Relaxed structures: I-42d CuInS2(101) on P63/mmc BN(0001)

2 cells of CuInS2(101) on 12 of BN(0001), with [11-1] along [5-4-10]; the film is strained by −0.4% and −4.1% in the plane and +2.3% along its normal. The learned potential PET-MAD placed the film on the substrate, for up to three pairs of terminations. DFT then relaxed up to 6 Å on each side of the interface, with the rest of the substrate held and the rest of the film rigid, and the same atoms of each slab alone.

The interface (72 B, 20 Cu, 20 In, 72 N and 40 S atoms), relaxed in r2SCAN+rVV10:
224
Lattice="-1.2511 6.5011 0 -10.0092 0 0 0 0 57.6" pbc="T T F"
N -8.742 0.723 6.793
N -6.239 0.723 6.793
N -3.737 0.723 6.793
N -1.235 0.723 6.793
B -9.992 1.445 6.794
B -7.49 1.445 6.794
B -4.988 1.445 6.794
B -2.486 1.445 6.794
N -9.993 2.89 6.793
N -7.49 2.89 6.793
N -4.988 2.89 6.793
N -2.486 2.89 6.793
B -8.741 3.612 6.794
B -6.239 3.612 6.794
B -3.737 3.612 6.794
B -1.234 3.612 6.794
N -8.742 5.057 6.793
N -6.239 5.057 6.793
N -3.737 5.057 6.793
N -1.235 5.057 6.793
B -9.992 5.779 6.794
B -7.49 5.779 6.794
B -4.988 5.779 6.794
B -2.486 5.779 6.794
B -8.768 0.713 10.117
B -6.265 0.713 10.117
B -3.763 0.713 10.117
B -1.261 0.713 10.117
N -10.019 1.436 10.117
N -7.517 1.436 10.117
N -5.014 1.436 10.117
N -2.512 1.436 10.117
B -10.019 2.88 10.117
B -7.516 2.88 10.117
B -5.014 2.88 10.117
B -2.512 2.88 10.117
N -8.768 3.603 10.117
N -6.266 3.603 10.117
N -3.763 3.603 10.117
N -1.261 3.603 10.117
B -8.768 5.047 10.117
B -6.265 5.047 10.117
B -3.763 5.047 10.117
B -1.261 5.047 10.117
N -10.019 5.77 10.117
N -7.517 5.77 10.117
N -5.014 5.77 10.117
N -2.512 5.77 10.117
N -8.758 0.722 13.485
N -6.256 0.722 13.485
N -3.753 0.722 13.485
N -1.251 0.722 13.485
B -10.009 1.445 13.485
B -7.507 1.445 13.485
B -5.005 1.445 13.485
B -2.502 1.445 13.485
N -10.009 2.889 13.485
N -7.507 2.889 13.485
N -5.005 2.889 13.485
N -2.502 2.889 13.485
B -8.758 3.612 13.485
B -6.256 3.612 13.485
B -3.753 3.612 13.485
B -1.251 3.612 13.485
N -8.758 5.056 13.485
N -6.256 5.056 13.485
N -3.753 5.056 13.485
N -1.251 5.056 13.485
B -10.009 5.779 13.485
B -7.507 5.779 13.485
B -5.005 5.779 13.485
B -2.502 5.779 13.485
B -8.758 0.722 16.721
B -6.256 0.722 16.721
B -3.753 0.722 16.721
B -1.251 0.722 16.721
N -10.009 1.445 16.721
N -7.507 1.445 16.721
N -5.005 1.445 16.721
N -2.502 1.445 16.721
B -10.009 2.889 16.721
B -7.507 2.889 16.721
B -5.005 2.889 16.721
B -2.502 2.889 16.721
N -8.758 3.612 16.721
N -6.256 3.612 16.721
N -3.753 3.612 16.721
N -1.251 3.612 16.721
B -8.758 5.056 16.721
B -6.256 5.056 16.721
B -3.753 5.056 16.721
B -1.251 5.056 16.721
N -10.009 5.779 16.721
N -7.507 5.779 16.721
N -5.005 5.779 16.721
N -2.502 5.779 16.721
N -8.75 0.716 20.06
N -6.247 0.716 20.061
N -3.745 0.716 20.064
N -1.243 0.716 20.062
B -10.001 1.438 20.06
B -7.499 1.438 20.061
B -4.996 1.438 20.062
B -2.494 1.438 20.062
N -10.001 2.883 20.061
N -7.499 2.883 20.061
N -4.997 2.883 20.063
N -2.494 2.883 20.062
B -8.75 3.606 20.061
B -6.248 3.606 20.062
B -3.745 3.606 20.062
B -1.243 3.606 20.061
N -8.75 5.05 20.062
N -6.248 5.05 20.064
N -3.745 5.05 20.062
N -1.243 5.05 20.06
B -10.001 5.772 20.06
B -7.499 5.773 20.062
B -4.996 5.773 20.063
B -2.494 5.773 20.061
N -7.506 1.43 23.321
N -2.5 5.764 23.343
B -8.755 0.708 23.36
B -6.255 0.708 23.358
B -3.752 0.707 23.395
B -1.249 0.707 23.377
N -10.007 1.429 23.387
N -5.002 1.429 23.373
N -2.5 1.43 23.401
B -10.008 2.875 23.377
B -7.505 2.873 23.371
B -5.001 2.874 23.381
B -2.5 2.875 23.375
N -8.756 3.597 23.395
N -6.254 3.596 23.401
N -3.751 3.597 23.373
N -1.248 3.596 23.353
B -8.755 5.042 23.387
B -6.254 5.043 23.401
B -3.751 5.041 23.375
B -1.249 5.041 23.355
N -10.007 5.764 23.378
N -7.505 5.764 23.385
N -5.002 5.764 23.408
S -6.633 1.251 26.435
S -2.256 4.509 26.435
Cu -0.614 0.014 26.994
Cu -6.248 3.266 26.968
Cu -4.89 0.925 27.727
Cu -10.522 4.177 27.727
S -10.149 1.888 27.91
S -5.772 5.135 27.895
In -7.854 1.092 28.542
In -3.48 4.341 28.54
S -3.792 1.981 29.316
S -9.421 5.232 29.316
In -1.489 1.321 29.934
In -7.117 4.573 29.928
S -7.201 2.234 30.672
S -2.824 5.481 30.671
Cu -5.055 1.669 31.201
Cu -10.685 4.919 31.201
S -0.634 2.713 31.789
S -6.264 5.963 31.789
Cu -8.59 1.983 32.454
Cu -4.211 5.233 32.454
S -4.393 3.008 32.923
S -10.023 6.258 32.923
In -2.16 2.313 33.689
In -7.79 5.563 33.689
S -8.042 3.188 34.318
S -3.663 6.438 34.318
In -5.735 2.631 34.976
In -1.355 5.881 34.976
S -5.813 0.285 35.72
S -1.434 3.536 35.72
Cu -9.287 2.992 36.232
Cu -4.908 6.243 36.232
S -9.289 0.793 36.83
S -4.91 4.043 36.83
Cu -7.235 0.063 37.495
Cu -2.856 3.313 37.495
S -3.038 1.088 37.964
S -8.668 4.338 37.964
In -0.805 0.393 38.73
In -6.435 3.643 38.73
S -6.688 1.268 39.359
S -2.309 4.518 39.359
In -4.38 0.711 40.017
In -10.01 3.961 40.017
S -10.088 1.616 40.761
S -5.709 4.866 40.761
Cu -7.932 1.072 41.273
Cu -3.553 4.323 41.273
S -3.555 2.123 41.871
S -9.185 5.374 41.871
Cu -1.502 1.393 42.536
Cu -7.132 4.644 42.536
S -7.313 2.418 43.005
S -2.934 5.669 43.005
In -5.08 1.723 43.771
In -10.71 4.974 43.771
S -0.954 2.598 44.4
S -6.584 5.849 44.4
In -8.655 2.041 45.058
In -4.276 5.292 45.058
S -4.308 2.936 45.784
S -9.938 6.186 45.784
Cu -2.176 2.321 46.341
Cu -7.806 5.571 46.341
S -2.136 0.118 46.929
S -7.766 3.369 46.929
Cu -5.651 2.747 47.622
Cu -1.272 5.998 47.622
S -5.767 0.466 47.972
S -1.388 3.717 47.972
In -9.23 2.843 48.893
In -4.851 6.093 48.893
In -3.028 2.855 49.53
In -8.658 6.106 49.53
S -9.613 0.546 49.593
S -5.234 3.797 49.593
S -2.87 0.88 50.821
S -8.5 4.13 50.821

The strained slab of I-42d CuInS2(101) alone (20 Cu, 20 In and 40 S atoms), relaxed in r2SCAN+rVV10:
80
Lattice="-1.2511 6.5011 0 -10.0092 0 0 0 0 38.4" pbc="T T F"
S -6.624 1.269 6.976
S -2.244 4.52 6.975
Cu -6.233 3.246 7.63
Cu -1.854 6.497 7.63
Cu -4.911 0.934 8.318
Cu -10.541 4.185 8.318
S -10.144 1.884 8.525
S -5.765 5.135 8.525
In -7.834 1.083 9.104
In -3.455 4.334 9.104
S -3.784 1.978 9.903
S -9.414 5.228 9.903
In -1.488 1.301 10.541
In -7.118 4.551 10.541
S -7.192 2.206 11.258
S -2.813 5.456 11.258
Cu -5.043 1.656 11.795
Cu -10.673 4.906 11.795
S -0.617 2.695 12.385
S -6.247 5.946 12.385
Cu -8.573 1.965 13.05
Cu -4.194 5.216 13.05
S -4.375 2.99 13.519
S -10.006 6.241 13.519
In -2.142 2.295 14.285
In -7.773 5.546 14.285
S -8.025 3.171 14.914
S -3.646 6.421 14.914
In -5.717 2.614 15.572
In -1.338 5.864 15.572
S -5.796 0.268 16.316
S -1.417 3.519 16.316
Cu -9.27 2.975 16.827
Cu -4.891 6.225 16.827
S -9.271 0.775 17.426
S -4.892 4.026 17.426
Cu -7.218 0.046 18.091
Cu -2.839 3.296 18.091
S -3.021 1.07 18.559
S -8.651 4.321 18.559
In -0.788 0.375 19.326
In -6.418 3.626 19.326
S -6.67 1.25 19.954
S -2.291 4.501 19.954
In -4.362 0.694 20.612
In -9.993 3.944 20.612
S -10.071 1.599 21.357
S -5.692 4.849 21.357
Cu -7.915 1.055 21.868
Cu -3.536 4.305 21.868
S -3.538 2.106 22.467
S -9.168 5.357 22.467
Cu -1.484 1.376 23.132
Cu -7.114 4.627 23.132
S -7.296 2.401 23.6
S -2.917 5.652 23.6
In -5.063 1.706 24.366
In -10.693 4.957 24.366
S -0.936 2.581 24.995
S -6.567 5.832 24.995
In -8.638 2.024 25.653
In -4.259 5.275 25.653
S -4.291 2.918 26.379
S -9.921 6.169 26.379
Cu -2.159 2.303 26.937
Cu -7.789 5.554 26.937
S -2.119 0.101 27.524
S -7.749 3.352 27.524
Cu -5.634 2.73 28.218
Cu -1.255 5.98 28.218
S -5.75 0.449 28.567
S -1.371 3.699 28.567
In -9.213 2.825 29.488
In -4.833 6.076 29.488
In -3.011 2.838 30.126
In -8.641 6.089 30.126
S -9.596 0.529 30.189
S -5.217 3.779 30.189
S -2.853 0.863 31.416
S -8.483 4.113 31.416

The interface (72 B, 20 Cu, 20 In, 72 N and 40 S atoms), relaxed in r2SCAN+rVV10:
224
Lattice="-1.2511 6.5011 0 -10.0092 0 0 0 0 57.6" pbc="T T F"
N -8.742 0.723 6.749
N -6.239 0.723 6.749
N -3.737 0.723 6.749
N -1.235 0.723 6.749
B -9.992 1.445 6.75
B -7.49 1.445 6.75
B -4.988 1.445 6.75
B -2.486 1.445 6.75
N -9.993 2.89 6.749
N -7.49 2.89 6.749
N -4.988 2.89 6.749
N -2.486 2.89 6.749
B -8.741 3.612 6.75
B -6.239 3.612 6.75
B -3.737 3.612 6.75
B -1.234 3.612 6.75
N -8.742 5.057 6.749
N -6.239 5.057 6.749
N -3.737 5.057 6.749
N -1.235 5.057 6.749
B -9.992 5.779 6.75
B -7.49 5.779 6.75
B -4.988 5.779 6.75
B -2.486 5.779 6.75
B -8.768 0.713 10.072
B -6.265 0.713 10.072
B -3.763 0.713 10.072
B -1.261 0.713 10.072
N -10.019 1.436 10.072
N -7.517 1.436 10.072
N -5.014 1.436 10.072
N -2.512 1.436 10.072
B -10.019 2.88 10.072
B -7.516 2.88 10.072
B -5.014 2.88 10.072
B -2.512 2.88 10.072
N -8.768 3.603 10.072
N -6.266 3.603 10.072
N -3.763 3.603 10.072
N -1.261 3.603 10.072
B -8.768 5.047 10.072
B -6.265 5.047 10.072
B -3.763 5.047 10.072
B -1.261 5.047 10.072
N -10.019 5.77 10.072
N -7.517 5.77 10.072
N -5.014 5.77 10.072
N -2.512 5.77 10.072
N -8.758 0.722 13.441
N -6.256 0.722 13.441
N -3.753 0.722 13.441
N -1.251 0.722 13.441
B -10.009 1.445 13.441
B -7.507 1.445 13.441
B -5.005 1.445 13.441
B -2.502 1.445 13.441
N -10.009 2.889 13.441
N -7.507 2.889 13.441
N -5.005 2.889 13.441
N -2.502 2.889 13.441
B -8.758 3.612 13.441
B -6.256 3.612 13.441
B -3.753 3.612 13.441
B -1.251 3.612 13.441
N -8.758 5.056 13.441
N -6.256 5.056 13.441
N -3.753 5.056 13.441
N -1.251 5.056 13.441
B -10.009 5.779 13.441
B -7.507 5.779 13.441
B -5.005 5.779 13.441
B -2.502 5.779 13.441
B -8.758 0.722 16.677
B -6.256 0.722 16.677
B -3.753 0.722 16.677
B -1.251 0.722 16.677
N -10.009 1.445 16.677
N -7.507 1.445 16.677
N -5.005 1.445 16.677
N -2.502 1.445 16.677
B -10.009 2.889 16.677
B -7.507 2.889 16.677
B -5.005 2.889 16.677
B -2.502 2.889 16.677
N -8.758 3.612 16.677
N -6.256 3.612 16.677
N -3.753 3.612 16.677
N -1.251 3.612 16.677
B -8.758 5.056 16.677
B -6.256 5.056 16.677
B -3.753 5.056 16.677
B -1.251 5.056 16.677
N -10.009 5.779 16.677
N -7.507 5.779 16.677
N -5.005 5.779 16.677
N -2.502 5.779 16.677
N -8.762 0.745 20.009
N -6.26 0.745 20.009
N -3.757 0.745 20.009
N -1.255 0.745 20.008
B -10.013 1.467 20.007
B -7.511 1.467 20.009
B -5.008 1.467 20.01
B -2.506 1.467 20.009
N -10.013 2.912 20.006
N -7.511 2.912 20.008
N -5.009 2.912 20.012
N -2.506 2.912 20.008
B -8.762 3.634 20.008
B -6.26 3.634 20.009
B -3.757 3.634 20.01
B -1.255 3.634 20.007
N -8.762 5.079 20.006
N -6.26 5.079 20.01
N -3.757 5.079 20.01
N -1.255 5.079 20.008
B -10.013 5.801 20.007
B -7.511 5.801 20.009
B -5.008 5.801 20.01
B -2.506 5.801 20.008
B -8.779 0.771 23.343
B -6.278 0.77 23.34
B -3.774 0.77 23.313
B -1.275 0.772 23.317
N -10.031 1.493 23.341
N -7.529 1.494 23.343
N -5.026 1.493 23.344
N -2.524 1.494 23.281
B -10.03 2.939 23.31
B -7.531 2.938 23.317
B -5.026 2.937 23.345
B -2.523 2.937 23.323
N -8.78 3.66 23.262
N -6.278 3.66 23.347
N -3.775 3.66 23.348
N -1.272 3.66 23.33
B -8.779 5.104 23.308
B -6.278 5.106 23.326
B -3.777 5.106 23.337
B -1.273 5.104 23.337
N -10.031 5.827 23.343
N -7.529 5.827 23.32
N -5.027 5.827 23.316
N -2.524 5.828 23.34
S -2.743 0.823 26.446
S -8.368 4.055 26.449
S -6.442 0.811 27.642
In -6.488 3.217 27.616
S -2.063 4.074 27.638
In -2.109 6.48 27.602
In -4.156 0.388 28.371
In -9.789 3.646 28.371
S -9.675 1.3 29.256
S -5.292 4.545 29.258
Cu -7.5 0.654 29.653
Cu -3.115 3.903 29.652
S -3.218 1.699 30.288
S -8.848 4.952 30.289
Cu -1.159 0.952 30.943
Cu -6.789 4.203 30.943
S -6.926 1.969 31.437
S -2.546 5.219 31.436
In -4.695 1.245 32.198
In -10.325 4.495 32.198
S -0.569 2.12 32.827
S -6.199 5.37 32.827
In -8.27 1.563 33.485
In -3.891 4.813 33.485
S -3.97 2.468 34.229
S -9.6 5.718 34.229
Cu -1.814 1.924 34.74
Cu -7.444 5.175 34.74
S -7.445 2.975 35.339
S -3.066 6.226 35.339
Cu -5.392 2.245 36.004
Cu -11.022 5.496 36.004
S -5.574 0.02 36.473
S -1.194 3.27 36.473
In -8.971 2.575 37.239
In -4.592 5.826 37.239
S -9.223 0.2 37.868
S -4.844 3.45 37.868
In -2.536 2.893 38.526
In -8.166 6.144 38.526
S -2.615 0.548 39.27
S -8.245 3.798 39.27
Cu -0.459 0.004 39.781
Cu -6.089 3.255 39.781
S -6.09 1.055 40.38
S -1.711 4.306 40.38
Cu -4.037 0.325 41.045
Cu -9.667 3.576 41.045
S -9.849 1.35 41.514
S -5.47 4.601 41.514
In -7.616 0.655 42.28
In -3.237 3.906 42.28
S -3.489 1.53 42.909
S -9.12 4.781 42.909
In -1.181 0.973 43.567
In -6.812 4.224 43.567
S -6.89 1.879 44.311
S -2.511 5.129 44.311
Cu -4.734 1.335 44.822
Cu -10.364 4.585 44.822
S -10.366 2.386 45.421
S -5.987 5.637 45.421
Cu -8.324 1.602 46.066
Cu -3.945 4.853 46.066
S -4.116 2.639 46.58
S -9.746 5.89 46.58
In -1.883 1.94 47.307
In -7.513 5.191 47.307
S -7.665 2.786 47.903
S -3.286 6.037 47.903
In -5.362 2.312 48.741
In -10.992 5.563 48.741
S -0.933 3.113 49.289
S -6.563 6.364 49.289
Cu -8.939 1.958 49.519
Cu -4.56 5.209 49.519
Cu -7.253 0.006 50.161
Cu -2.874 3.257 50.161
S -9.246 0.215 50.842
S -4.867 3.466 50.842

The strained slab of I-42d CuInS2(101) alone (20 Cu, 20 In and 40 S atoms), relaxed in r2SCAN+rVV10:
80
Lattice="-1.2511 6.5011 0 -10.0092 0 0 0 0 38.4" pbc="T T F"
S -2.737 0.783 6.973
S -8.367 4.034 6.973
S -6.446 0.823 8.232
In -6.515 3.23 8.211
S -2.067 4.074 8.232
In -2.136 6.48 8.211
In -4.153 0.405 8.913
In -9.783 3.656 8.913
S -9.673 1.313 9.824
S -5.294 4.563 9.824
Cu -7.506 0.653 10.237
Cu -3.127 3.904 10.237
S -3.221 1.694 10.849
S -8.851 4.945 10.849
Cu -1.163 0.949 11.503
Cu -6.793 4.2 11.503
S -6.921 1.968 12.01
S -2.542 5.218 12.01
In -4.693 1.23 12.766
In -10.323 4.48 12.766
S -0.566 2.105 13.394
S -6.196 5.355 13.394
In -8.267 1.548 14.052
In -3.888 4.798 14.052
S -3.967 2.453 14.796
S -9.597 5.703 14.796
Cu -1.811 1.909 15.308
Cu -7.441 5.159 15.308
S -7.442 2.96 15.907
S -3.063 6.211 15.907
Cu -5.389 2.23 16.572
Cu -11.02 5.481 16.572
S -5.571 0.005 17.04
S -1.192 3.255 17.04
In -8.968 2.56 17.806
In -4.589 5.811 17.806
S -9.22 0.185 18.435
S -4.842 3.435 18.435
In -2.534 2.878 19.093
In -8.164 6.129 19.093
S -2.612 0.533 19.837
S -8.242 3.783 19.837
Cu -6.086 3.24 20.349
Cu -1.707 6.49 20.349
S -6.088 1.04 20.948
S -1.709 4.291 20.948
Cu -4.035 0.31 21.613
Cu -9.665 3.561 21.613
S -9.846 1.335 22.081
S -5.467 4.586 22.081
In -7.613 0.64 22.847
In -3.234 3.891 22.847
S -3.487 1.515 23.476
S -9.117 4.766 23.476
In -1.179 0.958 24.134
In -6.809 4.209 24.134
S -6.888 1.863 24.878
S -2.509 5.114 24.878
Cu -4.731 1.32 25.39
Cu -10.361 4.57 25.39
S -10.363 2.371 25.988
S -5.984 5.622 25.988
Cu -8.321 1.587 26.634
Cu -3.942 4.838 26.634
S -4.113 2.624 27.147
S -9.743 5.875 27.147
In -1.88 1.925 27.875
In -7.51 5.176 27.875
S -7.662 2.771 28.471
S -3.283 6.022 28.471
In -5.36 2.297 29.309
In -10.99 5.548 29.309
S -0.93 3.098 29.857
S -6.56 6.349 29.857
Cu -8.936 1.943 30.087
Cu -4.557 5.194 30.087
Cu -2.871 3.242 30.729
Cu -8.501 6.492 30.729
S -9.243 0.2 31.409
S -4.864 3.451 31.409
